Relaxed structures from a DFT study of the aqueous equilibrium [Ru(C6H4O2)(H2O)4]⁺ + C6H4O2²⁻ ⇌ [Ru(C6H4O2)2(H2O)2]⁻ + 2 H2O; ligand, in any protonation state: catecholate

They can include metastable forms and fragments. Learned potentials proposed many of the starting structures.

A dissolved species (12 C, 12 H, 6 O and 1 Ru atoms, charge -1, quartet), relaxed in B3LYP-D4 in a continuum of water:
31
pbc="F F F"
Ru -0.025 -0.01 -0.057
O 0.61 -0.783 -1.804
C 1.874 -1.246 -1.737
C 2.539 -1.835 -2.817
C 3.857 -2.29 -2.661
C 4.509 -2.157 -1.429
C 3.851 -1.568 -0.34
C 2.536 -1.111 -0.486
O 1.833 -0.535 0.511
H 2.018 -1.933 -3.774
H 4.373 -2.751 -3.508
H 5.536 -2.513 -1.311
H 4.348 -1.457 0.628
O -1.879 0.527 -0.629
C -2.583 1.1 0.368
C -3.894 1.565 0.218
C -4.555 2.151 1.309
C -3.908 2.271 2.545
C -2.594 1.807 2.705
C -1.926 1.222 1.623
O -0.664 0.752 1.693
H -4.387 1.465 -0.752
H -5.579 2.513 1.188
H -4.426 2.728 3.392
H -2.077 1.896 3.664
O -0.922 -2.378 0.643
O 0.855 2.36 -0.778
H 1.728 2.441 -0.361
H -0.139 -2.95 0.696
H -1.209 -2.279 1.565
H 0.301 3 -0.304

A dissolved species (12 C, 12 H, 6 O and 1 Ru atoms, charge -1, quartet), relaxed in B3LYP-D4 in a continuum of water:
31
pbc="F F F"
Ru -0.045 0.006 0.001
O 0.6 -0.757 -1.746
C 1.866 -1.214 -1.675
C 2.54 -1.794 -2.756
C 3.859 -2.244 -2.595
C 4.504 -2.115 -1.359
C 3.837 -1.535 -0.27
C 2.521 -1.083 -0.42
O 1.811 -0.517 0.576
H 2.025 -1.889 -3.716
H 4.382 -2.697 -3.442
H 5.532 -2.467 -1.238
H 4.329 -1.428 0.701
O -1.895 0.548 -0.578
C -2.603 1.117 0.418
C -3.915 1.58 0.265
C -4.581 2.161 1.355
C -3.939 2.278 2.594
C -2.624 1.816 2.757
C -1.952 1.236 1.675
O -0.689 0.768 1.749
H -4.404 1.482 -0.708
H -5.605 2.522 1.232
H -4.461 2.731 3.441
H -2.111 1.902 3.719
O -0.946 -2.358 0.68
O 0.855 2.394 -0.717
H 0.719 2.424 -1.678
H -0.164 -2.927 0.757
H -1.265 -2.261 1.592
H 1.817 2.323 -0.615

A dissolved species (12 C, 10 H, 5 O and 1 Ru atoms, charge -1, quartet), relaxed in B3LYP-D4 in a continuum of water:
28
pbc="F F F"
Ru -0.021 0.122 -0.033
O 1.302 0.244 -1.532
C 0.901 -0.399 -2.647
C 1.657 -0.465 -3.821
C 1.154 -1.159 -4.932
C -0.099 -1.782 -4.869
C -0.865 -1.719 -3.696
C -0.37 -1.031 -2.583
O -1.032 -0.921 -1.414
H 2.633 0.027 -3.857
H 1.745 -1.211 -5.849
H -0.486 -2.32 -5.738
H -1.845 -2.201 -3.634
O -1.415 0.13 1.406
C -1.067 0.872 2.476
C -1.871 1.027 3.61
C -1.421 1.819 4.677
C -0.175 2.454 4.61
C 0.638 2.306 3.476
C 0.197 1.517 2.409
O 0.909 1.315 1.282
H -2.843 0.526 3.649
H -2.049 1.938 5.563
H 0.171 3.07 5.444
H 1.612 2.797 3.411
O 1.058 -1.969 0.91
H 1.173 -2.602 0.183
H 0.409 -2.388 1.498

A dissolved species (12 C, 10 H, 5 O and 1 Ru atoms, charge -1, quartet), relaxed in B3LYP-D4 in a continuum of water:
28
pbc="F F F"
Ru -0.105 0.091 0.023
O 0.369 1.624 -1.175
C 0.928 2.658 -0.515
C 1.351 3.838 -1.135
C 1.925 4.859 -0.363
C 2.075 4.702 1.02
C 1.652 3.523 1.651
C 1.08 2.499 0.888
O 0.648 1.331 1.405
H 1.228 3.948 -2.216
H 2.257 5.781 -0.848
H 2.523 5.501 1.616
H 1.762 3.388 2.73
O -0.995 -1.075 -1.34
C -1.526 -2.197 -0.813
C -2.191 -3.17 -1.566
C -2.709 -4.306 -0.926
C -2.563 -4.468 0.457
C -1.898 -3.496 1.22
C -1.378 -2.361 0.59
O -0.722 -1.378 1.239
H -2.299 -3.03 -2.645
H -3.228 -5.066 -1.515
H -2.969 -5.355 0.95
H -1.779 -3.611 2.301
O 2.181 -1.014 -0.319
H 2.283 -1.654 0.404
H 2.102 -1.563 -1.116

A dissolved species with 12 outer waters (12 C, 36 H, 18 O and 1 Ru atoms, charge -1, doublet), relaxed in B3LYP-D4 in a continuum of water:
67
pbc="F F F"
Ru -0.172 0.121 0.675
O 1.452 0.47 -0.555
C 1.347 -0.27 -1.68
C 2.249 -0.167 -2.744
C 2.093 -0.978 -3.878
C 1.037 -1.892 -3.949
C 0.127 -2.006 -2.887
C 0.276 -1.199 -1.75
O -0.538 -1.294 -0.681
H 3.072 0.549 -2.673
H 2.802 -0.892 -4.705
H 0.914 -2.523 -4.833
H -0.701 -2.717 -2.929
O -1.916 -0.289 1.721
C -2.968 0.216 1.04
C -4.298 -0.093 1.353
C -5.343 0.46 0.601
C -5.066 1.328 -0.463
C -3.74 1.649 -0.782
C -2.692 1.096 -0.039
O -1.391 1.383 -0.289
H -4.5 -0.773 2.184
H -6.378 0.209 0.849
H -5.883 1.756 -1.049
H -3.506 2.325 -1.608
O 1.025 -1.122 1.878
O 0.356 1.633 2.103
H 0.846 -2.109 1.806
H 1.983 -0.974 1.691
H -0.201 1.525 2.919
H 0.139 2.525 1.715
O 4.116 -2.747 0.059
H 4.53 -3.283 0.752
H 3.967 -1.866 0.475
O 1.741 3.056 -1.175
H 1.716 2.102 -0.895
H 1.065 3.08 -1.884
O -0.322 3.751 0.62
H 0.479 3.709 0.05
H -0.896 3.063 0.211
O 0.454 -3.676 1.648
H 0.793 -3.844 0.736
H -0.525 -3.552 1.581
O -2.213 -3.018 1.719
H -2.571 -3.056 0.807
H -2.086 -2.046 1.847
O 3.136 2.027 2.536
H 2.169 1.875 2.479
H 3.293 2.778 1.917
O -1.42 0.972 4.012
H -1.721 0.392 3.261
H -1.073 0.365 4.683
O 3.478 -0.24 1.002
H 3.554 0.529 1.617
H 2.837 0.083 0.314
O 1.78 -3.971 -0.766
H 2.61 -3.508 -0.494
H 1.391 -3.399 -1.45
O -2.951 -2.471 -0.971
H -2.074 -2.009 -0.915
H -3.599 -1.779 -0.766
O -0.558 2.317 -2.733
H -0.9 1.96 -1.877
H -0.145 1.551 -3.161
O 3.492 4.099 0.693
H 3.172 4.942 1.049
H 2.855 3.867 -0.02

A dissolved species with 12 outer waters (12 C, 36 H, 18 O and 1 Ru atoms, charge -1, doublet), relaxed in B3LYP-D4 in a continuum of water:
67
pbc="F F F"
Ru 0.261 0.215 0.065
O 2.038 0.633 -0.899
C 2.001 0.141 -2.154
C 2.961 0.449 -3.126
C 2.856 -0.101 -4.412
C 1.798 -0.961 -4.726
C 0.834 -1.279 -3.76
C 0.926 -0.731 -2.475
O 0.038 -1.004 -1.497
H 3.783 1.121 -2.865
H 3.605 0.147 -5.168
H 1.716 -1.387 -5.73
H 0.002 -1.949 -3.993
O -1.62 -0.178 0.83
C -2.547 0.489 0.107
C -3.923 0.262 0.237
C -4.829 0.989 -0.546
C -4.367 1.948 -1.456
C -2.993 2.187 -1.589
C -2.081 1.461 -0.816
O -0.744 1.659 -0.887
H -4.271 -0.487 0.952
H -5.901 0.802 -0.443
H -5.076 2.513 -2.066
H -2.616 2.934 -2.293
O 1.236 -1.293 1.21
O 0.651 1.521 1.715
H 0.997 -2.229 0.938
H 2.225 -1.19 1.135
H -0.019 1.365 2.435
H 0.547 2.463 1.405
O 0.629 -1.323 3.903
H 0.393 -2.23 4.15
H 0.852 -1.357 2.941
O -1.28 0.644 3.374
H -0.718 -0.076 3.734
H -1.584 0.28 2.504
O 2.901 3.151 -0.559
H 2.631 2.204 -0.699
H 3.526 3.122 0.182
O -2.151 -2.792 0.571
H -2.344 -2.722 -0.394
H -1.942 -1.847 0.8
O 2.797 -0.119 5.087
H 3.491 -0.78 5.233
H 2.032 -0.628 4.723
O 0.396 -3.705 0.543
H 0.533 -4.358 1.246
H -0.572 -3.478 0.576
O -2.361 -2.069 -2.106
H -2.995 -1.339 -2.03
H -1.477 -1.648 -1.938
O 0.385 3.826 0.377
H -0.134 3.227 -0.207
H 1.305 3.739 0.029
O 3.261 1.368 2.776
H 2.346 1.464 2.435
H 3.153 0.873 3.622
O 0.27 2.683 -3.233
H 1.054 2.136 -3.399
H -0.103 2.312 -2.398
O -4.519 -3.303 1.88
H -3.66 -3.155 1.414
H -4.442 -4.189 2.262
O 3.779 -0.516 0.826
H 3.323 -0.048 0.084
H 3.738 0.143 1.561
